Relaxed surfaces of MgCN2 (I-42d)

Miller indices refer to the conventional cell with roughly a = 9.1 Å, c = 5.5 Å. A slab's termination, or an adsorbate's site, needn't be the most stable one. Unless it was free, the lattice is the bulk crystal's, which may come from another functional.

A (110) slab (8 C, 8 Mg and 16 N atoms), relaxed in r2SCAN with the first 16 atoms held:
32
Lattice="5.5684 0 0 2.7842 6.2883 0 0 0 25.3215" pbc="T T F"
N 0.972 1.652 10.304
C 2.088 1.989 10.672
Mg 3.48 4.399 10.772
N 3.204 2.357 11.009
N 7.381 5.501 11.169
Mg 4.872 1.255 11.406
C 6.264 5.133 11.505
N 5.148 4.796 11.873
N 5.148 1.492 13.448
C 0.696 1.155 13.816
Mg 4.872 5.033 13.916
N 1.812 0.788 14.153
N 3.204 3.932 14.313
Mg 3.48 1.889 14.55
C 2.088 4.299 14.65
N 6.54 4.636 15.017
N 2.503 1.829 7.314
C 3.578 1.33 7.482
N 4.706 0.815 7.653
Mg 7.592 5.15 7.916
N 5.975 3.986 8.036
Mg 6.311 1.92 8.204
C 4.867 4.365 8.378
N 3.764 4.716 8.763
N 3.764 1.572 16.559
C 4.867 1.923 16.943
Mg 6.311 4.368 17.117
N 5.975 2.302 17.285
Mg 2.024 1.139 17.406
N 4.706 5.473 17.669
C 3.578 4.958 17.839
N 2.503 4.46 18.007

A (100) slab (12 C, 12 Mg and 24 N atoms), relaxed in r2SCAN:
48
Lattice="5.5684 0 0 0 8.893 0 0 0 28.5557" pbc="T T F"
C 2.088 6.67 8.147
N 3.037 5.905 8.162
N 1.139 7.435 8.162
Mg 4.872 6.67 8.34
N 5.334 4.762 9.259
N 4.41 8.578 9.259
C 3.442 0.166 9.812
C 0.735 4.28 9.812
Mg 3.409 4.828 9.911
Mg 0.767 8.512 9.911
N 2.45 0.634 10.366
N 1.726 3.812 10.366
N 3.75 6.185 11.482
C 4.872 6.67 11.513
N 0.427 7.155 11.482
Mg 2.088 2.223 11.578
Mg 2.088 6.67 12.539
N 0.405 1.69 12.627
C 4.872 2.223 12.61
N 3.771 2.757 12.627
N 1.817 5.045 13.793
N 2.359 8.295 13.793
Mg 0.696 0.454 14.278
Mg 3.48 3.993 14.278
C 0.696 5.021 14.278
C 3.48 8.318 14.278
N 5.143 5.045 14.763
N 4.601 8.295 14.763
N 0.987 1.69 15.928
C 2.088 2.223 15.946
N 3.189 2.757 15.928
Mg 4.872 6.67 16.017
Mg 4.872 2.223 16.978
C 2.088 6.67 17.043
N 3.211 6.185 17.074
N 0.965 7.155 17.074
N 4.51 0.634 18.19
N 5.234 3.812 18.19
Mg 3.551 4.828 18.645
Mg 0.625 8.512 18.645
C 3.519 0.166 18.744
C 0.657 4.28 18.744
N 1.626 4.762 19.297
N 2.55 8.578 19.297
Mg 2.088 6.67 20.216
N 3.923 5.905 20.394
C 4.872 6.67 20.408
N 0.253 7.435 20.394

A (101) slab (12 C, 12 Mg and 24 N atoms), relaxed in r2SCAN with the first 23 atoms held:
48
Lattice="6.8771 0 0 1.1272 6.7841 0 0 0 29.1603" pbc="T T F"
N 6.887 6.639 11.412
N 6.47 3.222 11.472
N 3.452 2.124 11.88
Mg 5.432 1.689 12.323
C 2.664 1.485 12.561
Mg 6.575 4.985 12.561
Mg 3.136 5.572 12.799
N 1.904 0.813 13.243
N 1.454 4.799 13.65
N 4.892 4.948 13.711
N 5.763 1.318 14.299
C 1.338 4.049 14.608
Mg 0.866 1.321 14.921
C 4.777 4.821 14.921
C 4.975 1.303 15.234
N 1.194 3.274 15.543
N 4.633 4.728 16.131
N 4.216 1.312 16.191
N 1.198 0.214 16.599
Mg 4.305 6.563 17.043
Mg 4.32 3.074 17.281
C 1.537 6.359 17.281
Mg 0.882 3.662 17.519
N 5.791 3.88 7.291
C 4.965 3.232 7.881
Mg 7.313 4.657 8.262
Mg 3.831 0.604 8.36
N 4.085 2.572 8.477
N 3.258 6.442 8.721
N 6.639 6.417 8.987
N 1.206 3.408 9.643
C 3.36 5.863 9.787
Mg 3.196 3.276 10.198
C 6.775 6.534 10.202
C 7.274 3.283 10.554
N 3.461 5.211 10.835
N 7.617 5.683 17.915
N 6.066 2.901 18.418
N 2.653 3.126 18.418
N 4.637 6.155 19.038
C 6.065 2.106 19.341
Mg 6.559 6.304 19.468
C 2.404 2.99 19.629
C 3.731 6.199 19.894
N 6.069 1.282 20.258
N 2.853 6.23 20.72
N 2.1 2.864 20.796
Mg 1.054 1.246 21.059

A (211) slab (16 C, 16 Mg and 32 N atoms), relaxed in r2SCAN with the first 24 atoms held:
64
Lattice="6.8771 0 0 -3.3815 9.8931 0 0 0 28.1179" pbc="T T F"
N 1.985 5.978 11.373
C 5.34 2.15 11.649
Mg 0.302 7.064 11.752
Mg 2.573 2.316 11.915
Mg 3.741 6.661 12.241
N 4.552 2.609 12.463
N 3.429 8.663 12.463
C 3.285 9.322 13.482
N 1.534 2.669 13.633
N -0.01 7.665 13.674
C 0.775 3.585 13.911
Mg 4.884 3.878 14.023
N 3.846 5.632 14.04
C -0.154 8.792 14.125
N -0.014 4.472 14.205
N 6.55 0.118 14.485
N 3.112 0.016 14.609
C 3.086 6.08 14.886
Mg 1.43 1.102 14.989
Mg 0.318 6.246 15.152
Mg 4.868 0.699 15.478
N 4.556 2.7 15.699
N 2.298 6.539 15.7
C 4.412 3.36 16.718
N -2.449 7.682 7.301
N 0.735 9.763 7.425
C 4.292 1.022 7.679
Mg -1.249 6.258 7.707
N 4.482 2.24 7.95
N 1.052 3.871 8.039
C 0.939 5.094 7.998
N 0.755 6.31 7.954
C 3.867 8.181 8.249
Mg 3.069 3.463 8.631
Mg 1.273 8.263 8.616
Mg -0.745 2.927 8.915
N 5.003 4.804 9.085
N 3.219 8.671 9.187
C -1.686 5.403 10.158
N 0.237 8.568 10.39
N 2.412 3.735 10.532
C -0.471 9.53 10.647
Mg -3.209 9.847 10.746
N 6.11 1.798 10.758
N 2.168 0.574 10.916
C 2.174 4.851 10.95
N -1.482 5.999 11.195
C -1.412 7.691 16.838
N -2.124 8.666 16.81
N 1.062 1.827 16.942
N -0.695 6.683 16.85
Mg 2.769 8.086 17.048
N 1.668 9.69 17.238
C 0.956 2.955 17.364
N 4.27 4.09 17.698
N 0.855 4.114 17.803
C 4.158 0.146 18.045
Mg -0.89 5.086 18.001
Mg 2.577 5.183 17.964
Mg 1.391 0.205 18.389
N 3.302 0.523 18.792
N 2.964 6.884 18.773
C 3.416 7.914 19.33
N -3.025 8.963 19.714

A (321) slab (20 C, 20 Mg and 40 N atoms), relaxed in r2SCAN with the first 30 atoms held:
80
Lattice="6.8771 0 0 1.2413 14.1976 0 0 0 25.2971" pbc="T T F"
N 2.298 6.178 10.824
N 4.613 11.378 10.851
C 4.469 12.578 11.033
N 7.792 13.847 11.106
N 4.353 13.776 11.25
Mg 1.43 0.722 11.372
N 4.556 2.44 11.699
N 1.591 9.481 11.67
Mg 4.868 0.441 11.94
N 6.157 6.503 11.949
C 5.397 7.459 12.011
Mg 2.63 7.77 12.053
N 4.609 8.39 12.096
C 7.709 10.111 12.392
C 4.412 3.315 12.541
Mg 4.941 10.333 12.613
N 1.117 1.745 13.106
N 6.921 10.743 13.08
C 0.973 2.945 13.288
N 4.296 4.214 13.361
N 0.858 4.143 13.505
Mg 6.052 5.287 13.627
N 6.214 14.046 13.925
N 2.301 7.005 13.954
Mg 2.614 5.006 14.195
N 3.903 11.068 14.205
C 3.143 12.024 14.267
Mg 7.252 12.335 14.309
N 2.355 12.955 14.351
C 4.213 0.478 14.647
N 3.553 7.602 7.251
N 6.417 0.717 7.456
N 3.405 13.409 7.492
C 4.481 12.773 7.56
N 5.53 12.178 7.661
Mg 1.386 13.044 7.67
C 5.412 1.224 7.878
C 3.432 8.608 7.911
Mg 4.703 6.285 8.091
Mg 2.52 1.047 8.26
N 4.392 1.784 8.334
N 3.326 9.647 8.591
N 6.485 6.887 8.762
C 6.615 8.109 8.845
N 6.749 9.314 8.945
Mg 5.122 10.619 8.965
N 3.904 4.976 9.422
N 1.23 12.068 9.464
Mg 1.673 10.094 9.669
N 1.573 2.015 9.759
C 0.755 2.926 9.769
Mg 4.801 3.174 9.764
N 6.801 3.822 9.806
C 3.102 5.576 10.131
Mg 7.179 5.779 10.348
C 7.931 12.939 10.299
Mg 1.458 0.679 14.85
C 2.302 7.872 14.818
N 3.406 1.129 15.297
N 5.859 6.407 15.372
N 2.323 8.752 15.649
C 5.849 7.603 15.705
Mg 4.041 9.958 16.041
N 5.838 8.765 16.071
Mg 3.892 2.827 16.171
N 2.858 4.485 16.188
N 6.665 11.633 16.166
Mg 0.92 9.958 16.523
N 0.59 1.47 16.566
C 6.643 2.363 16.587
N 5.798 3.255 16.62
Mg 6.28 5.196 16.905
C 6.603 12.623 16.928
C 1.998 4.92 16.983
N 2.712 10.774 17.372
N 6.537 13.604 17.633
N 1.168 5.352 17.74
C 2.804 11.875 17.941
Mg 1.507 14.177 17.961
N 2.892 12.95 18.492

A (210) slab (24 C, 24 Mg and 48 N atoms), relaxed in r2SCAN with the first 42 atoms held:
96
Lattice="5.5684 0 0 0 19.8854 0 0 0 27.6891" pbc="T T F"
C 4.872 11.668 11.389
C 3.48 8.421 11.592
N 3.756 12.103 11.631
Mg 0.696 18.49 11.656
N 4.596 19.661 11.684
N 4.596 8.179 12.028
Mg 0.696 9.349 12.056
N 3.756 15.736 12.081
C 3.48 19.418 12.12
C 4.872 16.172 12.323
Mg 4.872 6.166 12.449
N 0.42 16.627 12.526
N 2.364 19.215 12.575
N 5.148 2.659 13.126
N 3.204 5.247 13.174
Mg 2.088 15.708 13.251
C 2.088 5.702 13.377
C 0.696 2.456 13.581
N 0.972 6.138 13.62
Mg 3.48 12.525 13.644
N 1.812 13.695 13.672
N 1.812 2.213 14.017
Mg 3.48 3.384 14.045
N 0.972 9.771 14.069
C 0.696 13.453 14.108
C 2.088 10.206 14.312
Mg 2.088 0.2 14.438
N 3.204 10.662 14.515
N 5.148 13.25 14.563
N 2.364 16.578 15.114
Mg 4.872 9.742 15.24
N 0.42 19.167 15.163
C 4.872 19.622 15.366
N 3.756 0.172 15.608
Mg 0.696 6.559 15.633
C 3.48 16.375 15.569
N 4.596 7.729 15.661
N 4.596 16.133 16.005
Mg 0.696 17.303 16.033
N 3.756 3.805 16.058
C 3.48 7.487 16.097
C 4.872 4.241 16.3
N 2.647 0.199 7.396
C 3.763 19.669 7.495
N 4.925 19.219 7.609
Mg 0.965 0.24 8.396
N 0.376 7.945 8.606
Mg 5.071 17.453 8.552
C 4.943 7.278 8.676
N 3.896 6.605 8.771
N 5.438 15.359 9.138
N 3.188 17.061 9.191
Mg 2.109 7.374 9.369
C 2.17 17.668 9.417
C 0.859 14.747 9.486
Mg 3.595 4.756 9.679
N 1.108 18.245 9.651
N 1.012 1.67 9.923
N 1.87 14.14 9.854
C 2.136 2.165 10.019
N 3.251 2.656 10.102
N 1.766 5.44 10.092
Mg 3.58 15.28 10.071
C 0.698 5.065 10.509
Mg 1.984 12.387 10.796
N 5.176 4.727 10.968
Mg 4.916 1.975 11.105
N 2.369 8.624 11.124
N 0.426 11.237 11.195
N 0.426 4.672 16.494
N 2.369 7.284 16.565
Mg 4.916 13.933 16.584
N 5.176 11.181 16.721
Mg 1.984 3.521 16.893
C 0.698 10.843 17.18
Mg 3.58 0.628 17.618
N 1.766 10.469 17.598
N 3.251 13.252 17.587
C 2.136 13.744 17.67
N 1.87 1.769 17.835
N 1.012 14.238 17.766
Mg 3.595 11.152 18.01
N 1.108 17.548 18.038
C 0.859 1.161 18.203
Mg 2.109 8.534 18.32
C 2.17 18.126 18.272
N 3.188 18.733 18.499
N 5.438 0.549 18.551
N 3.896 9.303 18.918
C 4.943 8.631 19.013
N 0.376 7.963 19.083
Mg 5.071 18.34 19.137
Mg 0.965 15.669 19.293
N 4.925 16.575 20.08
C 3.763 16.124 20.194
N 2.647 15.709 20.293

A (411) slab (24 C, 24 Mg and 48 N atoms), relaxed in r2SCAN with the first 40 atoms held:
96
Lattice="10.455 0 0 -0.6664 10.4713 0 0 0 27.8461" pbc="T T F"
C 1.752 5.406 11.453
Mg 9.542 6.717 11.52
N 1.082 6.38 11.764
C 4.756 7.245 11.792
N 8.702 1.577 11.888
N 3.474 1.481 12.016
N 5.682 0.434 12.111
C 4.587 0.977 12.059
N 4.085 7.815 12.641
Mg 2.804 3.225 12.83
N 6.461 4.054 12.868
N 0.996 9.392 12.945
Mg 2.09 7.675 13.033
N 8.448 7.111 13.194
Mg 8.032 2.844 13.337
C 5.366 4.155 13.404
C 7.759 8.084 13.464
Mg 5.093 9.395 13.531
N 7.088 9.058 13.775
C 0.307 9.923 13.804
N 4.253 4.255 13.9
N 9.481 4.159 14.028
N 1.233 3.112 14.123
C 0.139 3.655 14.07
N 0.303 0.022 14.652
Mg 8.811 5.903 14.841
N 2.012 6.732 14.879
N 7.669 1.599 14.956
Mg 8.096 10.353 15.044
N 3.999 9.789 15.205
Mg 3.583 5.522 15.348
C 0.918 6.833 15.415
C 3.977 0.291 15.476
Mg 1.311 1.601 15.543
N 3.306 1.264 15.786
C 6.98 2.13 15.815
N -0.195 6.933 15.911
N 5.032 6.837 16.039
N 7.239 5.79 16.134
C 6.145 6.333 16.081
N 9.491 9.158 7.025
C 9.335 10.309 7.302
N 9.893 1.042 7.653
Mg 8.506 2.287 8.121
N 1.502 7.207 8.343
C 2.671 6.971 8.42
N 3.889 6.686 8.541
Mg 0.138 8.58 8.62
Mg 0.71 1.689 9.086
N 9.806 3.494 9.086
N 6.855 1.941 9.198
Mg 5.067 8.21 9.298
N 3.701 9.7 9.298
C 2.555 10.032 9.259
N 1.333 10.38 9.312
C 6.196 2.938 9.483
N 5.593 3.947 9.787
C 9.281 4.27 9.866
Mg 4.037 5.202 9.87
N 6.878 9.171 9.873
C 8.013 8.709 10.007
N 9.145 8.263 10.154
Mg 7.192 0.558 10.744
N 8.723 5.038 10.65
N 5.409 6.646 10.946
N 0.563 1.612 11.14
Mg 6.758 5.073 11.119
N 2.536 4.507 11.157
Mg 1.985 0.234 11.382
C 9.865 1.591 11.522
N 6.314 2.69 16.682
Mg 4.389 8.565 16.812
N 8.013 9.441 16.841
N 3.342 4.335 16.976
Mg 4.272 2.579 17.132
Mg 9.693 8.382 17.24
N 0.138 2.02 17.282
Mg 7.461 4.204 17.343
C 6.952 9.499 17.437
C 9.983 3.017 17.612
N 0.776 9.666 17.586
C 2.554 4.864 17.787
C 1.905 9.368 17.922
N 9.341 4.022 17.961
N 5.857 9.539 17.97
N 3.057 9.095 18.243
N 1.805 5.414 18.544
Mg -0.106 5.686 18.692
Mg 0.558 0.587 18.91
N 4.314 1.759 19.016
N 9.387 7.357 19.046
Mg 4.394 10.407 18.992
C 3.128 1.683 19.447
C 9.299 8.501 19.551
N 2.003 1.595 19.846
N 9.218 9.66 19.871
